Computed properties of Hf2SeSH4 (P4/mmm)

This crystal was modelled from HfSF2 (P4/mmm; itself a randomly generated crystal) by making a 2 + 2 superlattice of S and Se (001) planes (on the ordered crystal's own axes), then replacing F by H.

How was it computed?
GPAW relaxed the cell in PBE, with GPAW's PBE PAW data sets, plane waves to 600 eV, Gaussian smearing of 0.02 eV. That geometry also served for GLLB-SC (GPAW). A copy was also relaxed with the machine-learned potential PET-MAD-S 1.6.

Computing times, on virtual CPUs of a shared server
Method | k-points | One run
PBE (GPAW) | 7×7×2 | 4.9 min on 2 CPUs
GLLB-SC (GPAW) | 7×7×2 | 3.6 min on 2 CPUs
PET-MAD-S 1.6 | n/a | under 1 s on 1 CPU
One run is the wall time to compute the 16-atom cell from scratch, at fixed geometry with those k-points, plus any analysis of its bands, orbitals and charges, which differs between methods.

A machine-learned potential finds that this structure, once disturbed, distorts and gains at least 289 meV per atom. The formation energy's elemental references include the S8 molecule.

Where are the atoms?
{"space_group": "P4/mmm (No. 123)", "abc_angstrom": [3.975, 3.975, 19.684], "angles": [90, 90, 90], "sites": [["H", "2f", 0, 0.5, 0], ["H", "4i", 0, 0.5, 0.2553], ["H", "2e", 0, 0.5, 0.5], ["Se", "2h", 0.5, 0.5, 0.1279], ["S", "2h", 0.5, 0.5, 0.3779], ["Hf", "1c", 0.5, 0.5, 0], ["Hf", "2h", 0.5, 0.5, 0.2561], ["Hf", "1d", 0.5, 0.5, 0.5]]}

What does the calculation predict?
Property | Method and value
Band gap (eV) | PBE gives 0.09, GLLB-SC gives 1.11
Formation energy (eV/atom) | PBE gives −0.324, PET-MAD-S 1.6 gives −0.399
Volume per atom (Å³) | PBE gives 19.43, PET-MAD-S 1.6 gives 19.23

The hybrid HSE06@PBE in the program GPAW has no result, as it needs a gap in the underlying bands, and they have none.

What is known of its stability?
At 0 K, PET-MAD-S 1.6 finds it unstable, with imaginary vibration at the zone centre (down to 340i cm⁻¹).